Relaxed surfaces of VMo4Si3 (I4/mcm)

Miller indices refer to the conventional cell with roughly a = 9.6 Å, c = 4.8 Å. A slab's termination, or an adsorbate's site, needn't be the most stable one. Unless it was free, the lattice is the bulk crystal's, which may come from another functional.

A (001) slab (24 Mo, 18 Si and 6 V atoms), relaxed in RPBE with the first 20 atoms held:
48
Lattice="9.697 0 0 0 9.697 0 0 0 20.6543" pbc="T T F"
Si 0 0 6.043
Si 4.848 4.848 6.043
V 4.848 0 6.254
V 0 4.848 6.254
Mo 2.197 0.651 7.286
Si 6.517 1.669 7.278
Mo 9.046 2.197 7.286
Mo 4.197 2.651 7.286
Si 1.669 3.179 7.278
Mo 7.046 4.197 7.286
Mo 2.651 5.5 7.286
Si 8.028 6.517 7.278
Mo 5.5 7.046 7.286
Mo 0.651 7.5 7.286
Si 3.179 8.028 7.278
Mo 7.5 9.046 7.286
Si 0 0 8.47
V 4.848 0 8.47
V 0 4.848 8.47
Si 4.848 4.848 8.47
Si 3.264 1.584 9.636
Si 8.113 3.264 9.636
Si 1.584 6.433 9.636
Si 6.433 8.113 9.636
Mo 7.483 0.732 9.686
Mo 0.732 2.214 9.686
Mo 5.58 2.635 9.686
Mo 2.635 4.117 9.686
Mo 7.062 5.58 9.686
Mo 4.117 7.062 9.686
Mo 8.965 7.483 9.686
Mo 2.214 8.965 9.686
Si 0 0 11.049
Si 4.848 4.848 11.049
V 4.848 0 11.085
V 0 4.848 11.085
Mo 2.241 0.739 11.92
Mo 8.958 2.241 11.92
Mo 4.109 2.607 11.92
Mo 7.09 4.109 11.92
Mo 2.607 5.588 11.92
Mo 5.588 7.09 11.92
Mo 0.739 7.456 11.92
Mo 7.456 8.958 11.92
Si 6.438 1.59 12.221
Si 1.59 3.259 12.221
Si 8.107 6.438 12.221
Si 3.259 8.107 12.221

A (001) slab (24 Mo, 18 Si and 6 V atoms), relaxed in RPBE with the first 28 atoms held:
48
Lattice="9.697 0 0 0 9.697 0 0 0 20.6543" pbc="T T F"
Si 6.441 1.592 5.931
Si 1.592 3.256 5.931
Si 8.105 6.441 5.931
Si 3.256 8.105 5.931
Mo 2.236 0.737 6.22
Mo 8.96 2.236 6.22
Mo 4.112 2.612 6.22
Mo 7.085 4.112 6.22
Mo 2.612 5.585 6.22
Mo 5.585 7.085 6.22
Mo 0.737 7.461 6.22
Mo 7.461 8.96 6.22
Si 0 0 7.1
V 4.848 0 7.059
V 0 4.848 7.059
Si 4.848 4.848 7.1
Mo 7.506 0.757 8.47
Si 3.268 1.581 8.47
Mo 0.757 2.191 8.47
Mo 5.605 2.658 8.47
Si 8.116 3.268 8.47
Mo 2.658 4.092 8.47
Mo 7.039 5.605 8.47
Si 1.581 6.429 8.47
Mo 4.092 7.039 8.47
Mo 8.94 7.506 8.47
Si 6.429 8.116 8.47
Mo 2.191 8.94 8.47
Si 0 0 9.651
V 4.848 0 9.673
V 0 4.848 9.673
Si 4.848 4.848 9.651
Mo 2.195 0.653 10.862
Si 6.516 1.667 10.874
Mo 9.044 2.195 10.862
Mo 4.196 2.654 10.862
Si 1.667 3.181 10.874
Mo 7.043 4.196 10.862
Mo 2.654 5.501 10.862
Si 8.03 6.516 10.874
Mo 5.501 7.043 10.862
Mo 0.653 7.502 10.862
Si 3.181 8.03 10.874
Mo 7.502 9.044 10.862
V 4.848 0 11.892
V 0 4.848 11.892
Si 0 0 12.095
Si 4.848 4.848 12.095

A (001) slab with O added as an adsorbate (24 Mo, 1 O, 18 Si and 6 V atoms), relaxed in RPBE with the first 28 atoms held:
49
Lattice="9.697 0 0 0 9.697 0 0 0 20.6543" pbc="T T F"
Si 6.441 1.592 5.931
Si 1.592 3.256 5.931
Si 8.105 6.441 5.931
Si 3.256 8.105 5.931
Mo 2.236 0.737 6.22
Mo 8.96 2.236 6.22
Mo 4.112 2.612 6.22
Mo 7.085 4.112 6.22
Mo 2.612 5.585 6.22
Mo 5.585 7.085 6.22
Mo 0.737 7.461 6.22
Mo 7.461 8.96 6.22
Si 0 0 7.1
V 4.848 0 7.059
V 0 4.848 7.059
Si 4.848 4.848 7.1
Mo 7.506 0.757 8.47
Si 3.268 1.581 8.47
Mo 0.757 2.191 8.47
Mo 5.605 2.658 8.47
Si 8.116 3.268 8.47
Mo 2.658 4.092 8.47
Mo 7.039 5.605 8.47
Si 1.581 6.429 8.47
Mo 4.092 7.039 8.47
Mo 8.94 7.506 8.47
Si 6.429 8.116 8.47
Mo 2.191 8.94 8.47
V 0.005 4.853 9.645
V 4.873 0.024 9.665
Si 9.69 0.001 9.652
Si 4.85 4.842 9.652
Mo 9.037 2.184 10.849
Mo 7.033 4.189 10.849
Si 3.221 8.07 10.796
Mo 2.185 0.657 10.86
Si 6.522 1.674 10.888
Mo 4.206 2.648 10.87
Si 1.656 3.169 10.858
Mo 2.665 5.517 10.913
Si 8.018 6.504 10.858
Mo 5.505 7.034 10.86
Mo 0.668 7.513 10.913
Mo 7.496 9.055 10.87
V 4.855 0.006 11.896
V 9.684 4.835 11.917
Si 9.692 0.014 12.095
Si 4.862 4.844 12.095
O 1.257 6.105 12.351
